Relaxed surfaces of NbO2 (P21/c)

Miller indices refer to the conventional cell with roughly a = 6.0 Å, b = 4.8 Å, c = 5.7 Å, beta = 121.7°. A slab's termination, or an adsorbate's site, needn't be the most stable one. Unless it was free, the lattice is the bulk crystal's, which may come from another functional.

A (011) slab with N added as an adsorbate (1 N, 12 Nb and 24 O atoms), relaxed in RPBE with the first 24 atoms held:
37
Lattice="6.0768 0 0 -3.0181 6.9341 0 0 0 24.7994" pbc="T T F"
O 5.993 0.005 6.335
O -0.101 6.904 6.315
O 4.543 1.991 7.415
O 1.567 2.136 7.438
O 1.567 4.766 7.407
Nb 1.329 0.127 7.537
O -1.519 4.928 7.455
Nb 1.345 6.784 7.454
Nb -0.141 3.451 7.688
Nb 3.172 3.457 7.877
O 0.013 0.044 9.035
O 0.097 6.872 9.016
O 0.035 3.444 9.564
O 3.087 3.445 9.725
Nb 1.377 3.379 11.141
O 1.69 5.381 11.139
O -1.523 5.549 11.147
Nb 0.175 6.886 11.149
Nb 5.984 0.017 11.15
O 1.604 1.355 11.152
O 4.468 1.523 11.161
Nb -1.295 3.525 11.159
O 3.071 3.458 12.574
O 0.046 3.459 12.735
O 0.01 0.034 13.135
O 0.104 6.855 13.136
O -1.504 5.069 14.249
O 4.555 1.837 14.307
Nb 3.109 3.456 14.578
Nb -1.514 6.914 14.589
Nb 1.524 6.926 14.67
O 1.541 2.145 14.828
Nb -0.122 3.458 14.778
O 1.543 4.756 14.863
O -2.993 6.915 15.788
O -0.002 6.91 15.791
N 4.506 3.484 16.001

A (011) slab with N added as an adsorbate (1 N, 12 Nb and 24 O atoms), relaxed in RPBE with the first 24 atoms held:
37
Lattice="6.0768 0 0 -3.0181 6.9341 0 0 0 24.7994" pbc="T T F"
O 5.993 0.005 6.335
O -0.101 6.904 6.315
O 4.543 1.991 7.415
O 1.567 2.136 7.438
O 1.567 4.766 7.407
Nb 1.329 0.127 7.537
O -1.519 4.928 7.455
Nb 1.345 6.784 7.454
Nb -0.141 3.451 7.688
Nb 3.172 3.457 7.877
O 0.013 0.044 9.035
O 0.097 6.872 9.016
O 0.035 3.444 9.564
O 3.087 3.445 9.725
Nb 1.377 3.379 11.141
O 1.69 5.381 11.139
O -1.523 5.549 11.147
Nb 0.175 6.886 11.149
Nb 5.984 0.017 11.15
O 1.604 1.355 11.152
O 4.468 1.523 11.161
Nb -1.295 3.525 11.159
O 3.071 3.458 12.574
O 0.046 3.459 12.735
O -0.007 0.025 13.249
O 0.075 6.871 13.244
Nb 3.077 3.45 14.413
Nb -1.408 6.883 14.713
Nb 4.649 0.014 14.78
O 1.698 2.079 14.798
O 4.496 2.087 14.836
O -1.572 4.816 14.808
O 1.71 4.817 14.832
Nb 0.062 3.45 15.311
O 0.079 0.076 15.891
O 0.064 6.824 15.887
N 0.053 3.452 16.995

A (011) slab (12 Nb and 24 O atoms), relaxed in RPBE with the first 24 atoms held:
36
Lattice="6.0768 0 0 -3.0181 6.9341 0 0 0 24.7994" pbc="T T F"
O 5.993 0.005 6.335
O -0.101 6.904 6.315
O 4.543 1.991 7.415
O 1.567 2.136 7.438
O 1.567 4.766 7.407
Nb 1.329 0.127 7.537
O -1.519 4.928 7.455
Nb 1.345 6.784 7.454
Nb -0.141 3.451 7.688
Nb 3.172 3.457 7.877
O 0.013 0.044 9.035
O 0.097 6.872 9.016
O 0.035 3.444 9.564
O 3.087 3.445 9.725
Nb 1.377 3.379 11.141
O 1.69 5.381 11.139
O -1.523 5.549 11.147
Nb 0.175 6.886 11.149
Nb 5.984 0.017 11.15
O 1.604 1.355 11.152
O 4.468 1.523 11.161
Nb -1.295 3.525 11.159
O 3.071 3.458 12.574
O 0.046 3.459 12.735
O 0.018 0.041 13.27
O 0.105 6.869 13.28
Nb 3.173 3.461 14.421
Nb -0.136 3.455 14.611
Nb 1.332 0.128 14.77
Nb 1.35 6.787 14.84
O 4.546 1.997 14.88
O 1.57 2.139 14.86
O 1.572 4.77 14.897
O -1.517 4.927 14.855
O 5.997 0.013 15.968
O -0.094 6.909 15.983
